Relaxed structures: amorphous Ga10Si8Se53.3Te28.7

A learned potential made each cell by melting and quenching, and set its density. DFT then relaxed only the atoms.

A cell of the glass (Ga8Se42Si6Te23), relaxed in r2SCAN-D3:
79
Lattice="13.6333 0 0 0 13.6333 0 0 0 13.6333" pbc="T T T"
Se 7.747 1.156 0.033
Se 2.12 8.611 0.361
Se 6.629 3.067 0.872
Ga 6.35 13.121 1.089
Se 8.761 8.712 1.364
Se 4.346 0.751 1.741
Ga 6.815 10.026 1.702
Te 10.219 11.988 1.674
Se 12.072 7.274 1.898
Se 2.999 12.475 2.197
Te 10.851 1.013 2.35
Se 2.137 5.917 2.385
Se 6.463 5.885 2.434
Te 12.662 10.953 2.361
Se 4.789 9.098 2.704
Te 10.426 5.571 2.845
Si 8.373 7.088 2.914
Se 6.937 12.061 3.245
Te 2.239 3.595 3.325
Te 13.25 0.306 3.46
Ga 0.255 7.117 3.459
Ga 4.619 11.354 3.606
Se 1.417 9.228 3.801
Te 13.107 3.163 4.161
Ga 5.694 7.344 4.19
Te 6.966 2.004 4.362
Se 8.343 4.015 5.049
Se 7.896 7.868 5.003
Se 2.515 0.922 5.238
Se 13.008 6.066 5.454
Te 3.877 4.226 5.624
Se 3.867 6.72 5.646
Se 11.671 9.828 5.575
Ga 0.437 9.558 5.897
Se 3.963 11.546 5.894
Te 10.467 2.955 6.147
Se 9.461 0.592 6.472
Te 6.2 10.505 6.611
Te 12.393 12.597 6.584
Se 7.171 0.987 6.687
Se 1.04 11.631 7.009
Te 1.721 2.071 7.253
Te 0.45 7.362 7.387
Se 12.945 1.293 7.699
Se 8.987 10.111 7.69
Te 11.315 8.71 7.886
Se 7.779 6.425 8.455
Se 4.197 12.79 8.865
Si 5.838 11.19 9.027
Se 5.247 3.612 9.293
Se 11.687 5.206 9.522
Te 3.77 5.736 9.495
Si 7.157 4.744 9.797
Si 9.088 10.822 9.822
Se 8.509 2.915 9.941
Se 7.514 12.479 9.92
Se 5.199 9.287 10.111
Ga 7.228 8.01 10.182
Te 11.399 11.776 10.175
Se 1.872 7.955 10.285
Se 1.882 10.289 10.395
Si 10.435 3.775 10.779
Se 0.816 13.201 10.775
Se 11.929 2.094 11.044
Se 2.301 1.352 11.134
Te 4.487 0.071 11.26
Se 8.941 9.159 11.33
Si 12.044 5.999 11.684
Se 6.972 5.949 11.888
Se 12.113 8.238 11.871
Te 4.377 5.925 12.209
Te 10.899 13.625 12.2
Ga 0.699 7.58 12.392
Se 10.138 5.063 12.64
Se 0.361 5.214 12.578
Te 2.662 10.861 12.869
Te 0.188 12.391 13.166
Se 6.257 11.212 13.347
Te 4.323 3.235 13.425

A cell of the glass (Ga8Se43Si7Te23), relaxed in r2SCAN-D3:
81
Lattice="13.7346 0 0 0 13.7346 0 0 0 13.7346" pbc="T T T"
Te 9.183 9.575 0.115
Te 5.109 13.679 0.053
Te 11.912 11.127 0.171
Se 12.177 3.72 0.252
Se 4.154 9.783 1.015
Se 5.998 2.016 1.171
Te 8.767 13.697 1.314
Te 9.878 3.86 1.388
Te 1.837 8.944 1.681
Se 10.391 11.743 2.076
Se 2.084 3.097 2.182
Ga 13.528 3.899 2.204
Te 2.504 6.182 2.169
Se 6.079 6.429 2.369
Se 9.891 7.872 2.643
Te 1.02 13.056 2.648
Te 12.267 0.464 2.933
Se 0.053 6.232 2.858
Se 7.113 10.341 3.017
Si 4.872 10.363 3.125
Ga 7.597 8.034 3.43
Te 10.315 5.515 3.512
Te 9.088 1.413 3.616
Se 4.231 12.453 3.85
Se 12.735 2.705 4.221
Ga 1.493 2.788 4.459
Te 4.853 5.905 4.573
Se 3.813 9.099 4.71
Se 0.708 11.468 4.668
Se 5.455 3.506 4.917
Se 8.35 13.165 5.104
Si 2.905 11.154 5.198
Se 7.577 7.081 5.638
Se 1.623 4.856 5.72
Se 2.291 1.332 6.141
Se 13.608 8.347 6.087
Se 10.494 10.416 6.189
Se 11.244 8.194 6.473
Se 6.489 11.004 6.742
Se 9.665 2.646 6.794
Ga 8.274 0.729 7.083
Ga 6.946 8.719 7.243
Si 1.949 3.266 7.301
Ga 5.534 3.397 7.374
Se 2.822 11.425 7.435
Se 12.679 13.46 7.633
Se 6.004 1.076 7.858
Te 1.092 7.217 7.99
Si 4.788 10.46 8.141
Se 7.011 5.052 8.31
Se 4.824 8.176 8.28
Se 0.011 3.298 8.535
Si 8.91 3.882 8.542
Ga 9.836 10.765 8.457
Se 3.577 3.964 8.701
Se 10.707 5.248 8.865
Se 9.041 13.07 8.992
Si 13.674 1.129 9.149
Se 8.505 8.889 9.191
Te 0.212 9.477 9.351
Si 11.328 13.201 9.451
Se 1.972 0.205 9.59
Se 5.032 11.294 10.247
Se 11.376 11.124 10.32
Se 8.81 2.574 10.463
Te 6.272 2.087 10.612
Ga 6.812 9.799 10.753
Se 12.129 1.055 10.863
Te 2.837 1.999 11.227
Te 10.147 5.677 11.329
Se 11.215 7.931 11.421
Te 6.263 7.312 11.538
Te 1.3 9.478 11.786
Te 3.266 6.689 11.99
Te 0.65 5.364 12.157
Se 7.808 11.165 12.482
Te 6.415 3.764 12.94
Se 3.93 4.408 13.188
Te 13.21 7.64 13.2
Se 2.687 0.492 13.347
Se 7.795 7.346 13.593

A cell of the glass (Ga8Se43Si6Te23), relaxed in r2SCAN-D3:
80
Lattice="13.6903 0 0 0 13.6903 0 0 0 13.6903" pbc="T T T"
Te 7.388 9.24 0.035
Te 0.2 8.329 0.408
Se 5.161 6.372 0.857
Te 6.32 13.668 0.854
Te 10.667 4.539 0.977
Se 8.591 5.985 0.97
Ga 10.583 11.013 1.077
Se 11.493 8.676 1.319
Se 0.747 12.203 1.253
Si 12.81 0.111 1.43
Se 4.389 12.167 1.494
Se 8.374 10.5 1.941
Te 6.723 4.497 2.038
Se 3.145 6.23 1.999
Te 2.487 0.166 2.289
Se 0.028 1.961 2.491
Se 11.022 12.929 2.454
Te 6.685 1.198 3.289
Te 4.268 2.681 3.392
Ga 11.481 5.037 3.527
Se 13.635 6.123 3.459
Ga 12.263 8.075 3.738
Ga 3.765 7.359 4.048
Se 6.234 8.051 4.111
Se 2.973 9.581 4.393
Se 10.208 6.939 4.456
Se 7.401 4.553 4.583
Se 12.751 10.178 4.568
Se 5.961 11.713 4.637
Ga 12.916 1.897 4.815
Se 10.836 3.071 4.763
Se 9.042 13.514 5.237
Si 5.029 9.777 5.324
Si 6.22 6.265 5.617
Se 12.963 13.378 5.7
Se 4.014 5.888 5.942
Si 7.712 11.905 6.131
Te 4.445 2.232 6.19
Se 8.858 9.956 6.192
Te 3.209 13.483 6.283
Se 0.679 2.914 6.483
Ga 13.236 9.714 6.844
Si 0.886 0.696 6.9
Te 10.84 6.893 7.139
Se 13.354 7.299 7.151
Se 8.115 3.084 7.389
Ga 8.708 0.707 7.471
Se 7.436 6.511 7.517
Se 5.001 9.513 7.545
Se 1.67 10.71 7.553
Ga 7.294 8.919 7.668
Te 10.61 3.433 7.881
Se 7.141 12.73 8.194
Se 11.96 10.886 8.606
Se 10.738 1.027 8.734
Si 0.334 11.664 9.093
Se 0.645 0.287 9.193
Se 0.234 5.316 9.697
Se 5.849 4.098 9.768
Te 3.308 4.22 9.796
Se 8.349 9.571 9.799
Te 3.726 0.68 9.995
Te 11.026 6.691 10.392
Se 10.354 4.27 10.497
Te 2.406 6.771 10.53
Se 8.484 7.492 10.791
Te 6.113 1.839 10.985
Se 4.406 10.021 11.169
Se 0.951 11.335 11.289
Se 4.974 7.779 11.378
Se 0.058 3.678 11.478
Te 13.591 8.982 11.486
Se 9.336 12.855 11.723
Te 6.566 11.21 11.923
Se 10.837 11.191 12.398
Te 2.645 0.775 12.647
Se 12.393 0.953 12.983
Te 9.912 1.342 13.094
Te 3.656 3.232 13.18
Te 1.234 4.673 13.444

A cell of the glass (Ga8Se43Si7Te23), relaxed in r2SCAN-D3:
81
Lattice="13.7346 0 0 0 13.7346 0 0 0 13.7346" pbc="T T T"
Te 1.53 1.158 0.104
Te 8.023 10.55 0.206
Te 1.887 10.461 0.27
Se 8.473 13.139 0.293
Te 10.386 2.64 0.353
Te 3.467 3.25 0.461
Se 3.938 8.976 0.663
Se 8.933 6.225 0.833
Se 13.721 8.887 0.847
Se 10.767 7.668 1.093
Se 5.559 5.274 1.495
Se 11.167 12.008 1.652
Se 13.355 4.294 1.793
Te 5.278 1.394 2.156
Se 6.814 3.455 2.396
Si 11.466 3.208 2.555
Ga 4.604 9.55 2.898
Te 12.88 10.559 2.913
Te 1.779 12.571 3.035
Se 2.297 6.47 3.189
Se 5.728 11.647 3.21
Si 4.56 6.055 3.453
Te 10.768 8.262 3.563
Se 11.93 1.396 3.818
Se 10.174 4.566 3.847
Se 8.941 10.062 3.929
Se 5.748 7.848 4.133
Te 2.245 9.914 4.206
Se 7.967 1.699 4.826
Te 3.015 0.338 4.991
Ga 10.227 2.499 5.134
Se 4.43 4.415 5.054
Si 2.323 5.283 5.17
Se 11.963 11.943 5.226
Si 4.766 12.224 5.173
Se 0.583 3.825 5.42
Te 8.401 13.078 5.684
Se 9.088 9.761 6.241
Se 3.521 10.591 6.261
Se 11.494 10.139 6.551
Se 11.815 6.219 6.724
Se 6.161 12.764 6.869
Se 1.959 6.626 7.002
Si 0.1 5.262 7.147
Te 8.046 5.726 7.305
Se 10.914 2.49 7.363
Te 0.808 0.747 8.192
Se 3.191 1.614 8.203
Ga 9.079 3.579 8.387
Se 7.096 2.033 8.581
Se 5.987 8.55 8.688
Se 11.576 7.229 8.844
Se 1.384 9.541 8.976
Se 0.058 4.194 9.189
Si 7.145 6.684 9.408
Te 9.925 11.87 9.793
Te 2.695 11.396 10.123
Ga 11.727 5.217 10.189
Se 7.353 12.237 10.168
Ga 5.761 3.091 10.308
Se 0.822 13.158 10.33
Se 10.398 0.602 10.431
Se 3.383 2.603 10.375
Te 2.357 5.747 10.442
Ga 8.007 0.856 10.54
Se 9.881 3.786 10.629
Se 5.692 5.45 10.675
Se 8.784 7.504 10.863
Te 0.82 8.051 10.969
Te 4.943 9.048 10.97
Te 11.471 10.367 11.662
Ga 6.254 11.038 12.14
Se 0.076 2.406 12.189
Se 7.032 2.221 12.252
Se 12.336 5.867 12.414
Se 4.651 12.712 12.667
Te 7.379 7.52 13.018
Te 2.2 5.584 13.178
Te 12.327 12.449 13.167
Si 12.495 3.837 13.478
Ga 6.304 0.338 13.704

A cell of the glass (Ga8Se43Si6Te23), relaxed in r2SCAN-D3:
80
Lattice="13.6903 0 0 0 13.6903 0 0 0 13.6903" pbc="T T T"
Te 12.263 0.545 0.043
Te 9.201 5.573 0.015
Te 12.849 11.022 0.015
Se 1.14 0.918 0.333
Se 4.266 7.79 0.463
Se 4.585 1.624 0.762
Se 13.629 8.741 1.091
Ga 8.011 8.695 1.288
Se 8.329 1.833 1.354
Se 10.054 7.478 1.434
Se 2.488 4.514 1.741
Te 7.199 4.813 1.788
Se 0.129 4.143 2.102
Se 11.326 13.452 2.259
Te 5.969 7.226 2.358
Ga 6.268 1.395 2.472
Si 3.42 2.546 2.48
Te 4.221 12.082 2.473
Se 8.357 10.675 2.609
Si 9.962 1.509 2.939
Se 10.947 3.498 3.287
Se 1.965 1.214 3.609
Se 2.529 8.664 3.651
Te 2.086 11.155 3.745
Se 5.176 3.075 3.972
Se 6.167 13.182 4
Ga 0.653 3.142 4.181
Se 13.208 6.66 4.584
Se 12.671 8.961 4.647
Si 8.106 9.826 4.677
Se 9.109 0.596 4.806
Se 8.698 7.57 4.889
Se 5.912 9.887 5.323
Se 2.295 4.509 5.468
Ga 5.38 1.224 5.704
Te 12.221 2.751 5.661
Te 11.545 13.416 5.775
Se 2.715 8.191 5.95
Ga 10.676 8.662 5.864
Si 1.234 6.502 6.096
Se 9.587 10.815 6.135
Se 5.546 5.865 6.571
Se 3.483 0.323 6.833
Ga 7.563 6.944 7.1
Se 7.009 2.157 7.159
Se 13.304 12.131 7.424
Si 6.144 10.259 7.576
Ga 1.746 4.002 7.83
Se 11.302 7.407 7.838
Se 0.253 2.168 7.874
Se 6.905 12.406 7.902
Te 9.594 5.522 8.048
Se 10.273 0.415 8.099
Ga 5.885 4.069 8.077
Se 1.018 6.221 8.339
Se 3.973 10.578 8.275
Si 4.683 12.762 8.329
Se 7.379 8.753 8.686
Se 3.7 3.176 9.069
Te 11.136 9.827 9.283
Te 12.05 12.83 9.505
Te 12.085 2.956 9.899
Se 7.171 4.736 10.042
Se 4.287 13.638 10.399
Te 8.808 1.053 10.527
Te 1.734 9.275 11.173
Te 3.736 4.392 11.386
Se 0.341 3.382 11.452
Te 12.229 6.429 11.528
Te 10.433 8.477 11.562
Se 1.276 1.187 11.716
Se 6.044 3.464 11.701
Te 5.203 11.636 11.735
Se 10.06 2.838 11.791
Te 5.692 7.41 12.114
Te 9.088 12.51 12.137
Se 7.301 9.31 12.752
Te 0.824 7.259 12.949
Te 1.803 11.387 12.901
Se 6.808 12.935 13.215

A cell of the glass (Ga8Se42Si6Te23), relaxed in r2SCAN-D3:
79
Lattice="13.6333 0 0 0 13.6333 0 0 0 13.6333" pbc="T T T"
Se 4.458 12.079 0.241
Se 8.164 2.923 0.47
Te 2.715 10.212 0.557
Te 13.402 8.459 0.705
Si 3.369 0.354 0.894
Se 1.132 0.165 1.01
Ga 9.554 4.846 1.008
Se 5.248 4.953 1.432
Se 11.828 4.166 1.507
Si 3.115 5.829 1.458
Se 11.203 0.287 1.641
Si 3.933 3.085 1.561
Se 12.557 10.631 1.794
Se 7.378 13.29 1.815
Ga 1.113 11.651 2.087
Se 1.969 4.037 2.229
Se 6.744 9.783 2.262
Si 11.411 2.334 2.721
Si 9.323 0.135 2.911
Se 4.21 1.251 2.878
Se 3.053 7.602 2.977
Te 8.815 5.991 3.318
Te 9.897 8.489 3.32
Te 5.592 7.865 3.514
Si 7.165 11.734 3.477
Se 9.359 2.27 3.804
Te 12.629 8.098 3.874
Se 13.259 2.2 4.08
Se 9.271 12 4.401
Te 1.82 11.713 4.62
Se 5.516 12.065 5.009
Se 12.034 5.939 5.239
Te 12.825 11.772 5.376
Te 0.71 5.074 5.758
Te 12.235 0.835 5.976
Se 4.403 4.101 6.253
Te 6.925 4.254 6.381
Te 6.284 10.008 6.354
Se 2.739 0.888 6.673
Te 1.825 7.472 6.658
Se 7.534 6.614 7.118
Te 10.568 3.792 7.47
Se 10.1 9.17 7.529
Se 13.339 8.391 7.712
Se 3.011 10.76 7.869
Se 9.022 1.869 8.177
Te 3.943 2.467 8.305
Se 7.508 10.96 8.395
Ga 2.231 12.936 8.443
Se 10.417 13.627 8.421
Se 13.42 12.196 8.831
Se 0.226 2.41 8.856
Ga 0.991 10.041 8.885
Te 4.109 7.897 9.024
Se 2.225 4.222 9.498
Ga 12.046 3.813 9.65
Te 8.09 6.199 9.596
Te 10.333 7.928 9.572
Te 4.643 5.481 10.199
Te 5.762 11.413 10.219
Se 3.044 0.374 10.42
Se 13.081 5.829 10.421
Ga 10.775 0.316 10.798
Ga 0.882 1.363 10.916
Se 5.277 9.138 11.072
Se 1.623 9.313 11.088
Se 9.604 10.846 11.395
Te 13.11 12.769 11.376
Se 10.938 2.657 11.59
Te 8.293 2.781 11.587
Se 13.05 9.171 11.833
Se 8.793 13.055 11.778
Ga 1.004 4.772 11.894
Se 9.765 6.243 12.659
Se 0.354 2.711 12.77
Se 2.268 6.482 13.053
Se 4.014 2.077 13.154
Te 8.062 7.993 13.319
Se 9.677 9.901 13.587
